Relaxed structures from a DFT study of Al(CH3) adsorbed on Al/Sc-terminated Al3Sc(111) precovered with 13.8 Al per nm²

They can include metastable forms and reference structures, such as a clean host or a free molecule. Learned potentials proposed many of the starting structures, and made any amorphous part.

A slab (Al65CH3Sc16), relaxed in rev-vdW-DF2 with the first 32 atoms held:
85
Lattice="11.5808 0 0 -5.7904 10.0292 0 0 0 27.5" pbc="T T F"
Sc 0 0 6
Al 2.895 0 6
Sc 5.79 0 6
Al 8.686 0 6
Al -1.448 2.507 6
Al 1.448 2.507 6
Al 4.343 2.507 6
Al 7.238 2.507 6
Sc -2.895 5.015 6
Al 0 5.015 6
Sc 2.895 5.015 6
Al 5.79 5.015 6
Al -4.343 7.522 6
Al -1.448 7.522 6
Al 1.448 7.522 6
Al 4.343 7.522 6
Al 1.448 0.836 8.364
Al 4.343 0.836 8.364
Al 7.238 0.836 8.364
Al 10.133 0.836 8.364
Sc 0 3.343 8.364
Al 2.895 3.343 8.364
Sc 5.79 3.343 8.364
Al 8.686 3.343 8.364
Al -1.448 5.85 8.364
Al 1.448 5.85 8.364
Al 4.343 5.85 8.364
Al 7.238 5.85 8.364
Sc -2.895 8.358 8.364
Al 0 8.358 8.364
Sc 2.895 8.358 8.364
Al 5.79 8.358 8.364
Al 0.001 1.688 10.75
Al 5.781 1.687 10.748
Sc 8.68 1.672 10.726
Al -1.442 4.176 10.732
Al 1.434 4.17 10.749
Al 4.339 4.178 10.742
Al 7.217 4.171 10.738
Al -2.899 6.708 10.738
Sc -0.003 6.691 10.726
Al 2.891 6.703 10.735
Sc 5.785 6.689 10.734
Al -4.344 9.197 10.742
Al -1.466 9.194 10.748
Al 1.443 9.196 10.723
Al 4.326 9.189 10.736
Sc 2.888 1.676 10.817
Sc 8.677 5.019 13.035
Sc 5.783 0.005 13.055
Sc 11.558 0 13.064
Al 10.122 2.509 13.149
Al -0.007 5.023 13.149
Sc 2.884 5.035 13.063
Al 8.675 0.004 13.157
Al 7.235 2.511 13.162
Al 5.784 5.019 13.151
Al -1.452 7.523 13.162
Al 1.439 7.53 13.157
Al 4.335 7.527 13.187
Al 7.231 7.525 13.151
Al 1.431 2.517 13.294
Al 4.338 2.518 13.28
Al -2.907 10.028 13.281
Al 7.301 0.885 15.503
Al 10.047 0.861 15.518
Al 8.681 3.315 15.489
Al -1.425 5.868 15.489
Al 1.383 5.913 15.518
Al 4.404 5.903 15.529
Al 7.234 5.853 15.521
Al -0.011 8.279 15.503
Al 5.776 8.279 15.529
Al 1.263 0.742 15.591
Al 4.5 0.745 15.615
Al 2.884 3.552 15.589
Al -0.018 3.353 15.677
Al 5.877 3.351 15.671
Al -2.858 8.278 15.67
Al 2.926 8.34 15.676
Al 2.85 1.701 17.407
C 2.86 1.703 19.375
H 2.901 0.675 19.765
H 1.95 2.184 19.764
H 3.732 2.253 19.759

A slab (Al65CH3Sc16), relaxed in rev-vdW-DF2 with the first 32 atoms held:
85
Lattice="11.5808 0 0 -5.7904 10.0292 0 0 0 27.5" pbc="T T F"
Sc 0 0 6
Al 2.895 0 6
Sc 5.79 0 6
Al 8.686 0 6
Al -1.448 2.507 6
Al 1.448 2.507 6
Al 4.343 2.507 6
Al 7.238 2.507 6
Sc -2.895 5.015 6
Al 0 5.015 6
Sc 2.895 5.015 6
Al 5.79 5.015 6
Al -4.343 7.522 6
Al -1.448 7.522 6
Al 1.448 7.522 6
Al 4.343 7.522 6
Al 1.448 0.836 8.364
Al 4.343 0.836 8.364
Al 7.238 0.836 8.364
Al 10.133 0.836 8.364
Sc 0 3.343 8.364
Al 2.895 3.343 8.364
Sc 5.79 3.343 8.364
Al 8.686 3.343 8.364
Al -1.448 5.85 8.364
Al 1.448 5.85 8.364
Al 4.343 5.85 8.364
Al 7.238 5.85 8.364
Sc -2.895 8.358 8.364
Al 0 8.358 8.364
Sc 2.895 8.358 8.364
Al 5.79 8.358 8.364
Al -0.002 1.706 10.734
Al 1.433 4.177 10.745
Al 4.347 4.173 10.736
Al 7.228 4.177 10.744
Sc 0.002 6.692 10.743
Al 2.893 6.701 10.736
Sc 5.791 6.691 10.736
Al -4.336 9.195 10.719
Al -1.46 9.189 10.742
Al 1.44 9.195 10.728
Al 4.322 9.192 10.732
Sc 2.888 1.676 10.761
Al 5.781 1.695 10.754
Sc 8.677 1.676 10.752
Al -1.454 4.189 10.757
Al -2.892 6.699 10.766
Sc -0.01 0.025 13.005
Sc 2.896 5.019 13.062
Sc 8.634 5.003 13.137
Al 5.746 5.069 13.101
Sc -0.007 10.024 13.067
Al -1.42 2.519 13.174
Al 1.449 2.511 13.197
Al 4.346 2.499 13.237
Al 7.253 2.456 13.167
Al -0.006 5.019 13.184
Al -1.452 7.513 13.205
Al 1.451 7.526 13.177
Al -4.34 7.566 13.171
Al 4.322 7.56 13.161
Al -2.912 10.019 13.164
Al 2.894 10.023 13.177
Al 6.397 3.775 15.361
Al 4.293 0.691 15.549
Al 1.452 0.849 15.489
Al 10.094 0.831 15.516
Al 1.492 5.893 15.541
Al 4.378 5.984 15.49
Al 0.041 8.33 15.516
Al 5.701 8.416 15.473
Al 7.162 1.003 15.632
Al 2.995 3.346 15.6
Al 9.057 3.328 15.586
Al -1.337 5.899 15.568
Al 7.309 6.221 15.617
Al 0.234 3.355 15.702
Al -2.755 8.374 15.743
Al 2.872 8.43 15.707
Al 5.063 2.546 17.214
C 5.238 2.782 19.164
H 5.103 3.837 19.447
H 6.228 2.454 19.514
H 4.474 2.187 19.687

A slab (Al65CH3Sc16), relaxed in rev-vdW-DF2 with the first 32 atoms held:
85
Lattice="11.5808 0 0 -5.7904 10.0292 0 0 0 27.5" pbc="T T F"
Sc 0 0 6
Al 2.895 0 6
Sc 5.79 0 6
Al 8.686 0 6
Al -1.448 2.507 6
Al 1.448 2.507 6
Al 4.343 2.507 6
Al 7.238 2.507 6
Sc -2.895 5.015 6
Al 0 5.015 6
Sc 2.895 5.015 6
Al 5.79 5.015 6
Al -4.343 7.522 6
Al -1.448 7.522 6
Al 1.448 7.522 6
Al 4.343 7.522 6
Al 1.448 0.836 8.364
Al 4.343 0.836 8.364
Al 7.238 0.836 8.364
Al 10.133 0.836 8.364
Sc 0 3.343 8.364
Al 2.895 3.343 8.364
Sc 5.79 3.343 8.364
Al 8.686 3.343 8.364
Al -1.448 5.85 8.364
Al 1.448 5.85 8.364
Al 4.343 5.85 8.364
Al 7.238 5.85 8.364
Sc -2.895 8.358 8.364
Al 0 8.358 8.364
Sc 2.895 8.358 8.364
Al 5.79 8.358 8.364
Al 0 1.688 10.733
Al 5.782 1.694 10.733
Sc 8.682 1.677 10.745
Al -1.442 4.178 10.716
Al 7.219 4.174 10.723
Al -2.9 6.707 10.73
Al -4.349 9.195 10.732
Al -1.467 9.187 10.734
Al 1.45 9.193 10.721
Al 4.328 9.188 10.732
Sc 2.891 1.68 10.762
Al 1.444 4.18 10.76
Al 4.326 4.186 10.753
Sc 0.002 6.69 10.753
Al 2.892 6.694 10.763
Sc 5.777 6.685 10.761
Sc 5.775 0.009 13.014
Sc 11.569 0.009 13.03
Sc 8.676 5.008 13.003
Sc 2.881 5.035 13.125
Al 2.89 9.994 13.149
Al 2.883 0.005 13.187
Al 1.44 2.515 13.235
Al 4.34 2.515 13.211
Al 7.233 2.497 13.175
Al 10.133 2.501 13.161
Al -0.032 5.001 13.168
Al 5.809 4.982 13.169
Al -4.337 7.53 13.168
Al -1.482 7.538 13.162
Al 1.428 7.536 13.23
Al 4.343 7.531 13.256
Al 7.3 0.711 15.476
Al 10.053 0.657 15.502
Al 4.32 0.835 15.54
Al 8.692 3.221 15.5
Al -1.537 5.913 15.474
Al 7.318 5.85 15.5
Al -0.096 8.345 15.499
Al 5.841 8.325 15.534
Al 1.461 0.823 15.551
Al -0.078 3.16 15.63
Al 2.873 3.288 15.639
Al 4.643 5.749 15.571
Al 1.126 5.785 15.575
Al 5.935 3.176 15.659
Al -2.888 8.377 15.708
Al 2.939 7.969 15.779
Al 2.886 5.323 17.404
C 2.862 5.325 19.377
H 1.97 4.801 19.752
H 3.755 4.821 19.775
H 2.845 6.356 19.761

A slab (Al65CH3Sc16), relaxed in rev-vdW-DF2 with the first 32 atoms held:
85
Lattice="11.5808 0 0 -5.7904 10.0292 0 0 0 27.5" pbc="T T F"
Sc 0 0 6
Al 2.895 0 6
Sc 5.79 0 6
Al 8.686 0 6
Al -1.448 2.507 6
Al 1.448 2.507 6
Al 4.343 2.507 6
Al 7.238 2.507 6
Sc -2.895 5.015 6
Al 0 5.015 6
Sc 2.895 5.015 6
Al 5.79 5.015 6
Al -4.343 7.522 6
Al -1.448 7.522 6
Al 1.448 7.522 6
Al 4.343 7.522 6
Al 1.448 0.836 8.364
Al 4.343 0.836 8.364
Al 7.238 0.836 8.364
Al 10.133 0.836 8.364
Sc 0 3.343 8.364
Al 2.895 3.343 8.364
Sc 5.79 3.343 8.364
Al 8.686 3.343 8.364
Al -1.448 5.85 8.364
Al 1.448 5.85 8.364
Al 4.343 5.85 8.364
Al 7.238 5.85 8.364
Sc -2.895 8.358 8.364
Al 0 8.358 8.364
Sc 2.895 8.358 8.364
Al 5.79 8.358 8.364
Al 5.787 1.692 10.734
Al -1.444 4.176 10.721
Al 1.432 4.172 10.732
Al 4.339 4.181 10.73
Al 7.218 4.172 10.734
Al -2.902 6.707 10.731
Sc -0.004 6.689 10.75
Al 2.894 6.703 10.732
Al -1.468 9.189 10.73
Al 1.452 9.192 10.721
Al -0.003 1.677 10.759
Sc 2.884 1.669 10.76
Sc 8.685 1.672 10.752
Sc 5.787 6.697 10.76
Al -4.356 9.201 10.752
Al 4.337 9.194 10.759
Sc 5.779 0.002 13.011
Sc 2.88 5.023 13.023
Sc 8.677 5.024 13.011
Sc 11.566 0.009 13.115
Al 8.666 0.004 13.198
Al 1.443 2.516 13.232
Al 4.342 2.519 13.174
Al 7.21 2.523 13.167
Al 10.119 2.522 13.2
Al -0.003 4.995 13.166
Al 5.78 5.01 13.175
Al -4.334 7.525 13.204
Al -1.454 7.525 13.179
Al 1.461 7.533 13.167
Al 4.333 7.523 13.232
Al -2.892 10.019 13.202
Al 4.373 0.853 15.519
Al 7.188 0.898 15.493
Al 2.925 3.344 15.53
Al 8.606 3.353 15.494
Al 4.355 5.825 15.531
Al 7.235 5.819 15.521
Al -1.396 5.85 15.487
Al 1.43 5.851 15.504
Al 0.02 8.307 15.488
Al 1.6 0.873 15.601
Al 9.951 0.93 15.594
Al 5.823 8.216 15.605
Al 0.049 3.305 15.67
Al 5.799 3.339 15.7
Al -2.789 8.293 15.669
Al 2.933 8.32 15.664
Al 11.541 0.037 17.447
C 11.503 0.066 19.419
H -0.105 1.102 19.788
H -4.974 9.604 19.83
H 4.823 9.569 19.796

A slab (Al65CH3Sc16), relaxed in rev-vdW-DF2 with the first 32 atoms held:
85
Lattice="11.5808 0 0 -5.7904 10.0292 0 0 0 27.5" pbc="T T F"
Sc 0 0 6
Al 2.895 0 6
Sc 5.79 0 6
Al 8.686 0 6
Al -1.448 2.507 6
Al 1.448 2.507 6
Al 4.343 2.507 6
Al 7.238 2.507 6
Sc -2.895 5.015 6
Al 0 5.015 6
Sc 2.895 5.015 6
Al 5.79 5.015 6
Al -4.343 7.522 6
Al -1.448 7.522 6
Al 1.448 7.522 6
Al 4.343 7.522 6
Al 1.448 0.836 8.364
Al 4.343 0.836 8.364
Al 7.238 0.836 8.364
Al 10.133 0.836 8.364
Sc 0 3.343 8.364
Al 2.895 3.343 8.364
Sc 5.79 3.343 8.364
Al 8.686 3.343 8.364
Al -1.448 5.85 8.364
Al 1.448 5.85 8.364
Al 4.343 5.85 8.364
Al 7.238 5.85 8.364
Sc -2.895 8.358 8.364
Al 0 8.358 8.364
Sc 2.895 8.358 8.364
Al 5.79 8.358 8.364
Al -0.009 1.687 10.748
Sc 2.89 1.672 10.726
Al 5.791 1.688 10.749
Al -1.451 4.178 10.742
Al 1.427 4.171 10.739
Al 4.348 4.176 10.732
Al 7.224 4.17 10.75
Al -2.9 6.703 10.736
Sc -0.005 6.689 10.734
Al 2.892 6.708 10.739
Sc 5.787 6.69 10.726
Al -4.347 9.196 10.723
Al -1.464 9.189 10.735
Al 1.446 9.197 10.742
Al 4.325 9.194 10.748
Sc 8.678 1.676 10.816
Sc 2.887 5.019 13.036
Sc 5.768 -0.001 13.064
Sc 11.574 0.004 13.055
Al 4.332 2.509 13.149
Sc -2.906 5.035 13.064
Al 5.784 5.023 13.149
Al 2.885 0.003 13.157
Al 1.445 2.51 13.162
Al -0.006 5.019 13.151
Al -1.455 7.526 13.187
Al 1.44 7.525 13.151
Al 4.339 7.523 13.162
Al 7.23 7.529 13.157
Al -1.452 2.518 13.28
Al 7.221 2.517 13.294
Al 2.883 10.028 13.28
Al 1.511 0.884 15.502
Al 4.258 0.86 15.518
Al 2.891 3.314 15.49
Al -1.387 5.902 15.529
Al 1.444 5.853 15.522
Al 4.366 5.868 15.49
Al 7.174 5.912 15.518
Al -0.015 8.279 15.529
Al 5.78 8.279 15.503
Al 7.054 0.741 15.591
Al 10.292 0.745 15.613
Al 8.674 3.55 15.591
Al 0.087 3.35 15.671
Al 5.772 3.353 15.677
Al -2.864 8.339 15.676
Al 2.932 8.279 15.67
Al 8.643 1.696 17.407
C 8.661 1.683 19.376
H 8.772 0.657 19.755
H 7.724 2.099 19.773
H 9.497 2.286 19.759
